Relaxed crystal structures

NiCrF6 (R-3), relaxed in r2SCAN+rVV10:
{"group": "R-3", "cell": {"a": 4.818, "c": 13.157}, "sites": [["Cr", "3a", 0, 0, 0], ["Ni", "3b", 0, 0, 0.5], ["F", "18f", 0.3005, 0.3174, 0.081]]}

K4CaCr3F12 (R-3), relaxed in r2SCAN+rVV10:
{"group": "R-3", "cell": {"a": 11.819, "c": 7.339}, "sites": [["Ca", "3a", 0, 0, 0], ["Cr", "9e", 0.5, 0, 0], ["K", "3b", 0, 0, 0.5], ["K", "9d", 0.5, 0, 0.5], ["F", "18f", 0.8252, 0.8924, 0.1732], ["F", "18f", 0.7506, 0.7542, 0.5451]]}

Rb4CaCr3Cl12 (R-3), relaxed in r2SCAN+rVV10:
{"group": "R-3", "cell": {"a": 14.293, "c": 8.767}, "sites": [["Ca", "3a", 0, 0, 0], ["Cr", "9e", 0.5, 0, 0], ["Rb", "3b", 0, 0, 0.5], ["Rb", "9d", 0.5, 0, 0.5], ["Cl", "18f", 0.8251, 0.9073, 0.1745], ["Cl", "18f", 0.7531, 0.7476, 0.5158]]}

Cs4CaCr3I12 (Im-3), relaxed in r2SCAN+rVV10:
{"group": "Im-3", "cell": {"a": 11.641}, "sites": [["Cs", "8c", 0.25, 0.25, 0.25], ["Ca", "2a", 0, 0, 0], ["Cr", "6b", 0, 0.5, 0.5], ["I", "12d", 0.2618, 0, 0], ["I", "12e", 0.2387, 0, 0.5]]}

Cs3RbCaCr3I12 (R-3), relaxed in r2SCAN+rVV10:
{"group": "R-3", "cell": {"a": 16.432, "c": 10.075}, "sites": [["Ca", "3a", 0, 0, 0], ["Cr", "9e", 0.5, 0, 0], ["Rb", "3b", 0, 0, 0.5], ["Cs", "9d", 0.5, 0, 0.5], ["I", "18f", 0.8262, 0.9127, 0.176], ["I", "18f", 0.7545, 0.7472, 0.5072]]}

Rb4MgCr3Cl12 (Im-3), relaxed in r2SCAN+rVV10:
{"group": "Im-3", "cell": {"a": 9.926}, "sites": [["Rb", "8c", 0.25, 0.25, 0.25], ["Mg", "2a", 0, 0, 0], ["Cr", "6b", 0, 0.5, 0.5], ["Cl", "12d", 0.2515, 0, 0], ["Cl", "12e", 0.2406, 0, 0.5]]}

CsRb3MgCr3Cl12 (R-3), relaxed in r2SCAN+rVV10:
{"group": "R-3", "cell": {"a": 14.087, "c": 8.629}, "sites": [["Mg", "3a", 0, 0, 0], ["Cr", "9e", 0.5, 0, 0], ["Cs", "3b", 0, 0, 0.5], ["Rb", "9d", 0.5, 0, 0.5], ["Cl", "18f", 0.8309, 0.9158, 0.1651], ["Cl", "18f", 0.7513, 0.7448, 0.5073]]}

Cs3RbCdCr3Br12 (R-3), relaxed in r2SCAN+rVV10:
{"group": "R-3", "cell": {"a": 15.066, "c": 9.242}, "sites": [["Cd", "3a", 0, 0, 0], ["Cr", "9e", 0.5, 0, 0], ["Rb", "3b", 0, 0, 0.5], ["Cs", "9d", 0.5, 0, 0.5], ["Br", "18f", 0.8291, 0.9144, 0.1748], ["Br", "18f", 0.753, 0.7493, 0.5034]]}

Cs3RbCaCr3Br6Cl6 (R-3), relaxed in r2SCAN+rVV10:
{"group": "R-3", "cell": {"a": 14.785, "c": 9.089}, "sites": [["Ca", "3a", 0, 0, 0], ["Cr", "9e", 0.5, 0, 0], ["Rb", "3b", 0, 0, 0.5], ["Cs", "9d", 0.5, 0, 0.5], ["Cl", "18f", 0.8264, 0.9129, 0.1761], ["Br", "18f", 0.7545, 0.7492, 0.5053]]}

CsRb3Cr3VCl12 (R-3), relaxed in r2SCAN+rVV10:
{"group": "R-3", "cell": {"a": 14.06, "c": 8.607}, "sites": [["V", "3a", 0, 0, 0], ["Cr", "9e", 0.5, 0, 0], ["Cs", "3b", 0, 0, 0.5], ["Rb", "9d", 0.5, 0, 0.5], ["Cl", "18f", 0.8313, 0.916, 0.1644], ["Cl", "18f", 0.7512, 0.745, 0.5069]]}

CsRb3CaCr3Br6Cl6 (R-3), relaxed in r2SCAN+rVV10:
{"group": "R-3", "cell": {"a": 14.746, "c": 8.991}, "sites": [["Ca", "3a", 0, 0, 0], ["Cr", "9e", 0.5, 0, 0], ["Cs", "3b", 0, 0, 0.5], ["Rb", "9d", 0.5, 0, 0.5], ["Cl", "18f", 0.8251, 0.9033, 0.1731], ["Br", "18f", 0.7425, 0.7536, 0.5074]]}

CsRb3CaCr3Br6Cl6 (P1), relaxed in r2SCAN+rVV10:
{"group": "P1", "cell": {"a": 7.441, "b": 7.397, "c": 13.047, "alpha": 94.3, "beta": 72.01, "gamma": 121.64}, "sites": [["Cr", "1a", 0, 0, 0], ["Cr", "1a", 0.809, 0.9007, 0.2647], ["Cr", "1a", 0.1963, 0.1024, 0.7368], ["Ca", "1a", 0.002, 0.5031, 0.502], ["Cs", "1a", 0.2311, 0.6259, 0.1324], ["Rb", "1a", 0.7697, 0.3691, 0.87], ["Rb", "1a", 0.4126, 0.2098, 0.3831], ["Rb", "1a", 0.5928, 0.7992, 0.6175], ["Br", "1a", 0.219, 0.1271, 0.1635], ["Br", "1a", 0.7842, 0.868, 0.8364], ["Br", "1a", 0.7429, 0.1216, 0.1121], ["Br", "1a", 0.2601, 0.8813, 0.8872], ["Br", "1a", 0.7544, 0.6404, 0.1176], ["Br", "1a", 0.2428, 0.36, 0.8833], ["Cl", "1a", 0.886, 0.6881, 0.3883], ["Cl", "1a", 0.1162, 0.3198, 0.6175], ["Cl", "1a", 0.4161, 0.6799, 0.3569], ["Cl", "1a", 0.5933, 0.326, 0.6509], ["Cl", "1a", 0.8354, 0.1556, 0.3942], ["Cl", "1a", 0.1778, 0.8585, 0.6033]]}

CsRb3CaCr3Br6Cl6 (P4mm), relaxed in r2SCAN+rVV10:
{"group": "P4mm", "cell": {"a": 5.301, "c": 19.987}, "sites": [["Cs", "1a", 0, 0, 0], ["Rb", "1a", 0, 0, 0.2512], ["Rb", "1a", 0, 0, 0.4957], ["Rb", "1a", 0, 0, 0.7422], ["Ca", "1b", 0.5, 0.5, 0.8717], ["Cr", "1b", 0.5, 0.5, 0.1292], ["Cr", "1b", 0.5, 0.5, 0.3731], ["Cr", "1b", 0.5, 0.5, 0.6169], ["Br", "2c", 0.5, 0, 0.1297], ["Br", "2c", 0.5, 0, 0.3734], ["Br", "2c", 0.5, 0, 0.6181], ["Cl", "1b", 0.5, 0.5, 0.0069], ["Cl", "1b", 0.5, 0.5, 0.2495], ["Cl", "1b", 0.5, 0.5, 0.497], ["Cl", "1b", 0.5, 0.5, 0.7374], ["Cl", "2c", 0.5, 0, 0.8687]]}
